Relaxed structures from a DFT study of gaseous BCl3(NH3); name: amminetrichloroboron

They can include metastable forms and fragments. An ion may have rearranged or come apart. Learned potentials proposed many of the starting structures.

The cation of BCl3(NH3) (1 B, 3 Cl, 3 H and 1 N atoms, charge +1, doublet), relaxed in ωB97X-D3(BJ):
8
pbc="F F F"
B 0.018 -0.698 0.01
Cl -1.706 -1.207 -0.506
Cl 0.769 -1.525 1.353
Cl 0.518 -1.172 -1.728
N 0.082 0.877 0.175
H -0.385 1.158 1.042
H 1.056 1.183 0.253
H -0.351 1.384 -0.6

The anion of BCl3(NH3) (1 B, 3 Cl, 3 H and 1 N atoms, charge -1, doublet), relaxed in ωB97X-D3(BJ):
8
pbc="F F F"
B -0.774 0.918 -1.457
Cl -1.419 1.737 0.069
Cl -1.315 -0.844 -1.59
Cl 1.057 1.105 -1.631
N 0.743 -0.879 1.402
H 0.178 -1.47 0.797
H 1.412 -0.452 0.766
H 0.118 -0.114 1.645
